Relaxed structures from a DFT study of SiHF3 adsorbed on W(110)

They can include metastable forms and reference structures, such as a clean host or a free molecule. Learned potentials proposed many of the starting structures, and made any amorphous part.

A slab (F3HSiW64), relaxed in rev-vdW-DF2 with the first 32 atoms held:
69
Lattice="10.9878 0 0 -3.6626 10.3594 0 0 0 25" pbc="T T F"
W 0 0 6
W 2.747 0 6
W 5.494 0 6
W 8.241 0 6
W -0.916 2.59 6
W 1.831 2.59 6
W 4.578 2.59 6
W 7.325 2.59 6
W -1.831 5.18 6
W 0.916 5.18 6
W 3.663 5.18 6
W 6.41 5.18 6
W -2.747 7.769 6
W 0 7.769 6
W 2.747 7.769 6
W 5.494 7.769 6
W 0.916 1.295 8.243
W 3.663 1.295 8.243
W 6.41 1.295 8.243
W 9.156 1.295 8.243
W 0 3.885 8.243
W 2.747 3.885 8.243
W 5.494 3.885 8.243
W 8.241 3.885 8.243
W -0.916 6.475 8.243
W 1.831 6.475 8.243
W 4.578 6.475 8.243
W 7.325 6.475 8.243
W -1.831 9.064 8.243
W 0.916 9.064 8.243
W 3.663 9.064 8.243
W 6.41 9.064 8.243
W 0 0 10.488
W 2.747 0 10.489
W 5.494 0 10.49
W 8.241 0 10.489
W -0.915 2.591 10.489
W 1.832 2.59 10.488
W 4.578 2.59 10.489
W 7.325 2.591 10.49
W -1.831 5.18 10.491
W 0.915 5.179 10.49
W 3.663 5.18 10.488
W 6.409 5.18 10.488
W -2.747 7.77 10.488
W -0.001 7.769 10.49
W 2.747 7.769 10.489
W 5.493 7.77 10.488
W 0.916 1.293 12.654
W 3.662 1.295 12.657
W 6.409 1.294 12.658
W 9.156 1.292 12.655
W 0.001 3.884 12.658
W 2.749 3.885 12.654
W 5.492 3.884 12.655
W 8.238 3.883 12.658
W -0.915 6.477 12.659
W 1.834 6.476 12.655
W 4.578 6.475 12.657
W 7.323 6.476 12.652
W -1.831 9.066 12.655
W 0.916 9.065 12.658
W 3.663 9.064 12.658
W 6.409 9.064 12.657
F -0.059 3.919 15.965
F 8.362 4.156 16.07
F -1.133 6.263 16.058
Si -1.253 4.768 16.58
H -1.195 4.736 18.045

A slab (F3HSiW64), relaxed in rev-vdW-DF2 with the first 32 atoms held:
69
Lattice="10.9878 0 0 -3.6626 10.3594 0 0 0 25" pbc="T T F"
W 0 0 6
W 2.747 0 6
W 5.494 0 6
W 8.241 0 6
W -0.916 2.59 6
W 1.831 2.59 6
W 4.578 2.59 6
W 7.325 2.59 6
W -1.831 5.18 6
W 0.916 5.18 6
W 3.663 5.18 6
W 6.41 5.18 6
W -2.747 7.769 6
W 0 7.769 6
W 2.747 7.769 6
W 5.494 7.769 6
W 0.916 1.295 8.243
W 3.663 1.295 8.243
W 6.41 1.295 8.243
W 9.156 1.295 8.243
W 0 3.885 8.243
W 2.747 3.885 8.243
W 5.494 3.885 8.243
W 8.241 3.885 8.243
W -0.916 6.475 8.243
W 1.831 6.475 8.243
W 4.578 6.475 8.243
W 7.325 6.475 8.243
W -1.831 9.064 8.243
W 0.916 9.064 8.243
W 3.663 9.064 8.243
W 6.41 9.064 8.243
W 0 0 10.489
W 2.746 -0.001 10.49
W 5.493 0 10.489
W 8.24 0.001 10.488
W -0.915 2.59 10.489
W 1.832 2.59 10.49
W 4.579 2.591 10.489
W 7.325 2.59 10.489
W -1.831 5.179 10.488
W 0.916 5.179 10.488
W 3.663 5.181 10.49
W 6.41 5.181 10.491
W -2.747 7.768 10.49
W 0 7.77 10.489
W 2.747 7.769 10.488
W 5.493 7.768 10.49
W 0.914 1.294 12.658
W 3.662 1.294 12.659
W 6.409 1.294 12.658
W 9.156 1.294 12.657
W -0.001 3.884 12.656
W 2.745 3.883 12.656
W 5.493 3.88 12.653
W 8.241 3.881 12.653
W -0.912 6.476 12.653
W 1.829 6.475 12.654
W 4.576 6.475 12.661
W 7.328 6.477 12.662
W -1.829 9.066 12.657
W 0.916 9.065 12.658
W 3.663 9.068 12.652
W 6.411 9.069 12.654
F 7.273 6.463 15.793
F 4.699 6.561 15.868
H 6.078 8.669 16.119
Si 6.03 7.236 16.422
F 6.068 6.994 17.988

A slab (F3HSiW64), relaxed in rev-vdW-DF2 with the first 32 atoms held:
69
Lattice="10.9878 0 0 -3.6626 10.3594 0 0 0 25" pbc="T T F"
W 0 0 6
W 2.747 0 6
W 5.494 0 6
W 8.241 0 6
W -0.916 2.59 6
W 1.831 2.59 6
W 4.578 2.59 6
W 7.325 2.59 6
W -1.831 5.18 6
W 0.916 5.18 6
W 3.663 5.18 6
W 6.41 5.18 6
W -2.747 7.769 6
W 0 7.769 6
W 2.747 7.769 6
W 5.494 7.769 6
W 0.916 1.295 8.243
W 3.663 1.295 8.243
W 6.41 1.295 8.243
W 9.156 1.295 8.243
W 0 3.885 8.243
W 2.747 3.885 8.243
W 5.494 3.885 8.243
W 8.241 3.885 8.243
W -0.916 6.475 8.243
W 1.831 6.475 8.243
W 4.578 6.475 8.243
W 7.325 6.475 8.243
W -1.831 9.064 8.243
W 0.916 9.064 8.243
W 3.663 9.064 8.243
W 6.41 9.064 8.243
W 0 0.001 10.49
W 2.747 0.001 10.489
W 5.494 0 10.488
W 8.241 0 10.489
W -0.916 2.59 10.488
W 1.831 2.59 10.491
W 4.578 2.589 10.489
W 7.325 2.59 10.488
W -1.832 5.18 10.488
W 0.916 5.18 10.488
W 3.662 5.179 10.49
W 6.409 5.179 10.489
W -2.747 7.77 10.489
W 0 7.769 10.488
W 2.747 7.769 10.489
W 5.494 7.769 10.49
W 0.913 1.294 12.658
W 3.664 1.294 12.657
W 6.412 1.296 12.654
W 9.155 1.294 12.655
W -0.002 3.886 12.652
W 2.748 3.887 12.659
W 5.497 3.886 12.655
W 8.241 3.885 12.657
W -0.916 6.474 12.657
W 1.831 6.476 12.655
W 4.579 6.475 12.658
W 7.325 6.475 12.658
W -1.832 9.062 12.655
W 0.916 9.062 12.654
W 3.662 9.065 12.657
W 6.409 9.064 12.658
F 3.627 1.33 15.953
F 2.554 3.674 16.043
F 1.061 1.567 16.073
Si 2.437 2.182 16.571
H 2.505 2.156 18.036

A slab (F3HSiW64), relaxed in rev-vdW-DF2 with the first 32 atoms held:
69
Lattice="10.9878 0 0 -3.6626 10.3594 0 0 0 25" pbc="T T F"
W 0 0 6
W 2.747 0 6
W 5.494 0 6
W 8.241 0 6
W -0.916 2.59 6
W 1.831 2.59 6
W 4.578 2.59 6
W 7.325 2.59 6
W -1.831 5.18 6
W 0.916 5.18 6
W 3.663 5.18 6
W 6.41 5.18 6
W -2.747 7.769 6
W 0 7.769 6
W 2.747 7.769 6
W 5.494 7.769 6
W 0.916 1.295 8.243
W 3.663 1.295 8.243
W 6.41 1.295 8.243
W 9.156 1.295 8.243
W 0 3.885 8.243
W 2.747 3.885 8.243
W 5.494 3.885 8.243
W 8.241 3.885 8.243
W -0.916 6.475 8.243
W 1.831 6.475 8.243
W 4.578 6.475 8.243
W 7.325 6.475 8.243
W -1.831 9.064 8.243
W 0.916 9.064 8.243
W 3.663 9.064 8.243
W 6.41 9.064 8.243
W 0.004 0.001 10.489
W 2.748 0 10.488
W 8.238 0.003 10.489
W -0.915 2.589 10.493
W 1.831 2.586 10.489
W 4.583 2.586 10.482
W 7.325 2.59 10.489
W -1.832 5.18 10.489
W 0.912 5.182 10.49
W 3.653 5.174 10.481
W 6.402 5.185 10.495
W -2.741 7.767 10.481
W 0.006 7.764 10.489
W 2.756 7.763 10.507
W 5.497 7.78 10.481
W 1.838 10.356 10.489
W 2.744 3.875 12.634
W 0.896 9.079 12.631
W 6.419 9.07 12.633
W 0.921 1.29 12.66
W 3.672 1.303 12.651
W 6.416 1.313 12.652
W 9.165 1.3 12.658
W -0.002 3.874 12.657
W 5.499 3.869 12.671
W 8.263 3.869 12.658
W -0.93 6.462 12.652
W 1.808 6.469 12.7
W 4.577 6.476 12.72
W 7.341 6.475 12.671
W -1.834 9.053 12.652
W 3.661 9.089 12.698
H 5.856 5.576 13.789
Si 3.632 7.144 14.923
F 2.024 6.718 15.121
F 3.496 8.8 15.125
F 4.257 6.698 16.327

A slab (F3HSiW64), relaxed in rev-vdW-DF2 with the first 32 atoms held:
69
Lattice="10.9878 0 0 -3.6626 10.3594 0 0 0 25" pbc="T T F"
W 0 0 6
W 2.747 0 6
W 5.494 0 6
W 8.241 0 6
W -0.916 2.59 6
W 1.831 2.59 6
W 4.578 2.59 6
W 7.325 2.59 6
W -1.831 5.18 6
W 0.916 5.18 6
W 3.663 5.18 6
W 6.41 5.18 6
W -2.747 7.769 6
W 0 7.769 6
W 2.747 7.769 6
W 5.494 7.769 6
W 0.916 1.295 8.243
W 3.663 1.295 8.243
W 6.41 1.295 8.243
W 9.156 1.295 8.243
W 0 3.885 8.243
W 2.747 3.885 8.243
W 5.494 3.885 8.243
W 8.241 3.885 8.243
W -0.916 6.475 8.243
W 1.831 6.475 8.243
W 4.578 6.475 8.243
W 7.325 6.475 8.243
W -1.831 9.064 8.243
W 0.916 9.064 8.243
W 3.663 9.064 8.243
W 6.41 9.064 8.243
W 0 0.001 10.489
W 2.747 0 10.488
W 5.494 0 10.489
W 8.241 0.001 10.49
W -0.915 2.59 10.491
W 1.831 2.589 10.489
W 4.578 2.59 10.488
W 7.325 2.59 10.488
W -1.831 5.18 10.488
W 0.915 5.179 10.49
W 3.662 5.179 10.489
W 6.409 5.18 10.488
W -2.747 7.769 10.488
W 0 7.769 10.489
W 2.747 7.769 10.49
W 5.494 7.77 10.489
W 0.917 1.294 12.657
W 3.665 1.296 12.654
W 6.408 1.294 12.655
W 9.154 1.294 12.658
W 0.001 3.887 12.659
W 2.749 3.886 12.655
W 5.494 3.885 12.657
W 8.239 3.886 12.652
W -0.916 6.476 12.656
W 1.831 6.475 12.658
W 4.578 6.475 12.658
W 7.325 6.474 12.657
W -1.831 9.062 12.654
W 0.915 9.065 12.657
W 3.662 9.064 12.658
W 6.409 9.062 12.655
F 0.869 1.325 15.962
F 9.29 1.556 16.063
F -0.209 3.666 16.064
Si -0.327 2.169 16.578
H -0.272 2.13 18.044
